Relaxed surfaces of AlAu2Ga3 (Pn-3m)

Miller indices refer to the conventional cell with roughly a = 6.1 Å. A slab's termination, or an adsorbate's site, needn't be the most stable one. Unless it was free, the lattice is the bulk crystal's, which may come from another functional.

A (111) slab (6 Al, 12 Au and 18 Ga atoms), relaxed in r2SCAN:
36
Lattice="8.5684 0 0 4.2842 7.4205 0 0 0 22.9651" pbc="T T F"
Ga 4.284 0.016 7.102
Ga 2.156 3.702 7.102
Ga 6.412 3.702 7.102
Al 0 0 7.306
Au 2.152 1.242 7.92
Au 6.416 1.242 7.92
Au 4.284 4.936 7.92
Au 8.568 4.947 7.962
Al 4.284 2.473 8.836
Ga 8.568 2.486 8.813
Ga 6.437 6.178 8.813
Ga 10.7 6.178 8.813
Ga 2.146 1.239 10.569
Ga 6.422 1.239 10.569
Ga 4.284 4.942 10.569
Al 8.568 4.947 10.587
Au 4.284 2.473 11.483
Au 8.568 2.473 11.483
Au 6.426 6.184 11.483
Au 10.711 6.184 11.483
Al 0 0 12.378
Ga 4.284 0.005 12.396
Ga 2.146 3.708 12.396
Ga 6.422 3.708 12.396
Al 4.284 2.473 14.129
Ga 8.568 2.461 14.152
Ga 6.416 6.19 14.152
Ga 10.721 6.19 14.152
Au 0 0 15.003
Au 4.284 0.011 15.045
Au 2.152 3.705 15.045
Au 6.416 3.705 15.045
Al 8.568 4.947 15.659
Ga 2.156 1.245 15.863
Ga 6.412 1.245 15.863
Ga 4.284 4.931 15.863

A (221) slab (12 Al, 24 Au and 36 Ga atoms), relaxed in r2SCAN with the first 28 atoms held:
72
Lattice="8.5684 0 0 4.2842 12.8526 0 0 0 26.3376" pbc="T T F"
Ga 2.142 5.712 11.149
Ga 6.426 5.712 11.149
Ga 4.284 12.139 11.149
Al 8.568 12.139 11.149
Au 2.142 0.714 11.654
Au 6.426 0.714 11.654
Ga 4.284 2.142 12.159
Al 8.568 2.142 12.159
Ga 6.426 8.568 12.159
Ga 10.711 8.568 12.159
Au 4.284 9.996 12.664
Au 8.568 9.996 12.664
Al 4.284 4.998 13.169
Ga 8.568 4.998 13.169
Ga 6.426 11.425 13.169
Ga 10.711 11.425 13.169
Au 2.142 6.426 13.674
Au 6.426 6.426 13.674
Ga 2.142 1.428 14.179
Ga 6.426 1.428 14.179
Ga 4.284 7.854 14.179
Al 8.568 7.854 14.179
Au 4.284 2.856 14.683
Au 8.568 2.856 14.683
Ga 2.142 4.284 15.188
Ga 6.426 4.284 15.188
Al 4.284 10.711 15.188
Ga 8.568 10.711 15.188
Ga 4.284 0.933 7.327
Al 8.568 0.984 7.579
Au 2.142 2.39 7.731
Au 6.426 2.39 7.731
Ga 8.568 3.924 7.908
Al 4.284 3.813 8.118
Ga 6.418 10.014 8.252
Ga 10.718 10.014 8.252
Au 4.284 11.438 8.624
Au 8.568 11.456 8.636
Ga 4.284 6.401 8.876
Ga 2.159 0.028 9.053
Ga 6.409 0.028 9.053
Al 8.568 6.369 9.104
Au 6.419 7.77 9.565
Au 10.718 7.77 9.565
Al 4.284 9.212 10.088
Ga 8.568 9.229 10.058
Ga 2.142 2.918 10.222
Ga 6.426 2.918 10.222
Au 4.284 4.309 10.718
Au 8.568 4.266 10.694
Au 6.429 12.13 15.634
Au 10.708 12.13 15.634
Al 4.284 0.641 16.126
Ga 8.568 0.639 16.124
Ga 6.436 7.201 16.266
Ga 10.7 7.201 16.266
Au 8.568 8.652 16.748
Au 4.284 8.662 16.774
Ga 4.284 3.52 17.282
Al 8.568 3.517 17.252
Ga 6.413 10.049 17.413
Ga 10.724 10.049 17.413
Au 2.136 4.958 17.724
Au 6.432 4.958 17.724
Al 4.284 6.359 17.938
Ga 8.568 6.385 18.089
Ga 6.427 12.55 18.333
Ga 10.71 12.55 18.333
Au 4.284 1.179 18.584
Au 8.568 1.236 18.594
Ga 2.151 2.658 18.996
Ga 6.418 2.658 18.996

A (110) slab (6 Al, 12 Au and 18 Ga atoms), relaxed in r2SCAN with the first 12 atoms held:
36
Lattice="6.0588 0 0 0 8.5684 0 0 0 24.9305" pbc="T T F"
Ga 1.515 0 11.394
Al 4.544 0 11.394
Au 3.029 2.142 11.394
Al 1.515 4.284 11.394
Ga 4.544 4.284 11.394
Au 3.029 6.426 11.394
Au 0 0 13.536
Ga 1.515 2.142 13.536
Ga 4.544 2.142 13.536
Au 0 4.284 13.536
Ga 1.515 6.426 13.536
Ga 4.544 6.426 13.536
Ga 4.634 0 6.906
Ga 1.425 4.284 6.906
Au 3.029 2.142 7.105
Au 3.029 6.426 7.105
Al 1.528 0 7.162
Al 4.531 4.284 7.162
Ga 4.555 2.127 9.223
Ga 1.504 2.157 9.223
Ga 1.504 6.411 9.223
Ga 4.555 6.441 9.223
Au 6.046 0 9.276
Au 0.013 4.284 9.276
Au 3.029 2.142 15.649
Au 3.029 6.426 15.649
Al 1.53 0 15.702
Ga 4.52 0 15.721
Ga 1.538 4.284 15.721
Al 4.529 4.284 15.702
Au 0.032 0 17.786
Au 6.027 4.284 17.786
Ga 1.596 2.14 17.954
Ga 4.463 2.144 17.954
Ga 1.596 6.429 17.954
Ga 4.463 6.424 17.954

A (100) slab (4 Al, 8 Au and 12 Ga atoms), relaxed in r2SCAN:
24
Lattice="6.0588 0 0 0 6.0588 0 0 0 26.3376" pbc="T T F"
Au 3.018 3.018 7.706
Ga 4.732 1.326 8.491
Ga 1.326 4.732 8.491
Ga 4.729 4.729 8.521
Al 1.401 1.401 8.708
Au 6.027 3.042 10.153
Au 3.042 6.027 10.153
Ga 1.513 1.513 11.638
Ga 4.529 1.511 11.605
Ga 1.511 4.529 11.605
Al 4.533 4.533 11.639
Au 3.022 3.022 13.181
Au 6.052 6.052 13.157
Al 1.504 1.504 14.699
Ga 4.54 1.5 14.733
Ga 1.5 4.54 14.733
Ga 4.542 4.542 14.7
Au 2.998 0.013 16.185
Au 0.013 2.998 16.185
Al 4.43 4.43 17.63
Ga 1.699 1.699 17.817
Ga 4.356 1.703 17.847
Ga 1.703 4.356 17.847
Au 6.047 6.047 18.631
